Relaxed point defects in Ho6Pd2In (Immm)

Each is one defect in a periodic cell, named by the atoms that it adds and removes. Nearby atoms may have rearranged, and its site needn't be the most stable one. Unless it was free, the lattice is the bulk crystal's, which may come from another functional.

One Ho vacancy (Ho35In6Pd12), relaxed in r2SCAN:
53
Lattice="0 9.7477 0 0 0 -10.2686 -14.0827 -24.3692 15.4029" pbc="T T T"
Pd 0 1.659 -10.234
Pd 0 8.433 -10.233
In 0 4.516 -9.72
Ho 0 6.997 -7.924
Ho -2.608 4.775 -7.018
Pd 0 9.565 -6.507
Pd -4.651 -3.391 -5.167
In -4.649 -0.014 -5.161
Ho -1.915 1.79 -5.159
Ho -1.933 -1.838 -5.077
In 0 4.942 -5.037
Pd 0 0.021 -3.791
Ho -2.828 4.851 -3.405
Ho -4.69 -7.824 -2.739
Ho -4.703 -1.963 -2.719
Ho 0 3.011 -2.367
Ho 0 6.736 -2.22
Ho -7.549 -9.743 -1.778
Ho -1.832 0.026 -1.781
Pd -4.709 -4.859 -1.384
Ho -2.768 3.121 -0.06
Ho -6.682 -6.65 -0.031
Ho -6.653 -3.104 0.012
Ho -2.679 -3.098 -0.007
In -4.691 -0.008 -0.015
Pd -4.659 -4.863 1.387
Ho -7.517 -9.78 1.753
Ho -1.845 0.224 1.759
Ho -9.393 -12.698 2.395
Ho -9.379 -6.837 2.415
Ho -4.741 -7.796 2.696
Ho -4.599 -1.981 2.701
Ho -12.251 -14.596 3.353
Ho -6.533 -4.87 3.357
Pd -9.374 -9.733 3.75
Ho -11.404 -17.719 5.127
In -9.392 -14.63 5.119
Ho -11.314 -11.501 5.074
Ho -7.401 -11.524 5.104
Ho -7.43 -7.978 5.146
Pd -4.657 -6.393 5.093
Pd -9.424 -9.737 6.521
Ho -12.238 -14.397 6.893
Ho -6.565 -4.906 6.887
Ho -9.342 -12.67 7.831
Ho -9.483 -6.855 7.835
Ho -11.475 -19.594 8.384
In -9.434 -14.635 10.242
Ho -12.168 -12.831 10.244
Pd -9.426 -11.267 10.227
Pd -9.431 -8.265 10.236
Ho -12.15 -16.46 10.326
Ho -11.254 -9.771 11.998

One Pd vacancy (Ho36In6Pd11), relaxed in r2SCAN:
53
Lattice="0 9.7477 0 0 0 -10.2686 -14.0827 -24.3692 15.4029" pbc="T T T"
Pd 0 1.498 -10.239
Pd 0 8.25 -10.239
Ho 0 3.042 -7.878
Ho 0 6.706 -7.878
Ho -2.836 -4.874 -6.871
Ho -1.988 -1.772 -5.144
Ho -1.988 1.772 -5.144
In 0 4.874 -5.121
Pd 0 0 -4.03
Ho -2.814 4.874 -3.349
Ho -4.663 -7.799 -2.705
Ho -4.663 -1.949 -2.705
Ho 0 2.912 -2.479
Ho 0 6.836 -2.479
Ho -7.509 -9.748 -1.767
Ho -1.797 0 -1.827
Pd -4.676 -4.874 -1.361
In 0 4.874 -0.118
In -9.351 -14.622 0.019
Pd -9.373 -11.258 0.013
Pd -9.373 -8.238 0.013
Ho -6.636 -6.658 0.015
Ho -6.636 -3.09 0.015
Ho -2.708 -3.077 0.015
In -4.642 0 0.016
Ho -2.708 3.077 0.015
Pd -4.677 -4.874 1.395
Ho -7.515 -9.748 1.79
Ho -1.781 0 1.838
Ho -9.42 -12.673 2.43
Ho -9.42 -6.823 2.43
Ho -4.666 -7.81 2.725
Ho -4.666 -1.937 2.725
Ho -12.286 -14.622 3.307
Ho -6.574 -4.874 3.367
Pd -9.407 -9.748 3.773
Ho -11.374 -17.698 5.149
Ho -11.374 -11.545 5.149
Ho -7.447 -11.532 5.149
Ho -7.447 -7.963 5.149
Pd -4.71 -6.384 5.147
Pd -4.71 -3.364 5.147
In -9.441 -14.622 5.15
In -4.732 0 5.153
Pd -9.405 -9.748 6.529
Ho -6.568 -4.874 6.925
Ho -12.302 -14.622 6.973
Ho -9.417 -12.684 7.86
Ho -9.417 -6.811 7.86
Ho -11.247 -9.748 8.532
Ho -12.094 -16.394 10.259
Ho -12.094 -12.849 10.259
Ho -11.269 -19.495 12.054

One In vacancy (Ho36In5Pd12), relaxed in r2SCAN:
53
Lattice="0 9.7477 0 0 0 -10.2686 -14.0827 -24.3692 15.4029" pbc="T T T"
Ho -2.823 -4.874 -6.909
Pd -0.01 0 -6.516
Pd -4.683 -6.388 -5.134
Pd -4.683 -3.36 -5.134
Ho -1.974 -1.778 -5.134
Ho -1.974 1.778 -5.134
Pd -0.01 0 -3.752
Ho -2.823 -4.874 -3.36
Ho -4.707 -7.804 -2.713
Ho -4.707 -1.943 -2.713
Ho -7.53 -9.748 -1.78
Ho -1.871 0 -1.774
Pd -4.684 -4.874 -1.382
Ho -6.635 -6.637 0
Ho -6.635 -3.111 0
Ho -2.721 -3.096 0
In -4.701 0 0
Pd -0.011 1.514 0
Ho -2.721 3.096 0
Pd -0.011 8.234 0
Pd -4.684 -4.874 1.382
Ho -7.53 -9.748 1.78
Ho -1.871 0 1.774
Ho -9.388 -12.797 2.237
Ho -9.388 -6.698 2.237
Ho -4.707 -7.804 2.713
Ho -4.707 -1.943 2.713
Ho -12.2 -14.622 3.36
Ho -6.577 -4.874 3.36
Pd -9.388 -9.748 3.752
In -14.034 -19.495 5.134
Ho -11.283 -17.687 5.134
In -9.388 -14.622 5.134
Ho -11.283 -11.556 5.134
Ho -7.494 -11.556 5.134
Ho -7.494 -7.939 5.134
In -4.743 0 5.134
Pd -9.388 -9.748 6.517
Ho -12.2 -14.622 6.909
Ho -6.577 -4.874 6.909
Ho -14.07 -21.439 7.555
Ho -14.07 -17.552 7.555
Ho -9.388 -12.797 8.031
Ho -9.388 -6.698 8.031
Ho -11.247 -9.748 8.488
In -14.076 -19.495 10.269
Ho -12.142 -16.385 10.269
Ho -12.142 -12.858 10.269
Pd -9.388 -11.219 10.269
Pd -9.388 -8.277 10.269
Ho -11.247 -9.748 12.049
Ho -14.07 -21.439 12.982
Ho -14.07 -17.552 12.982
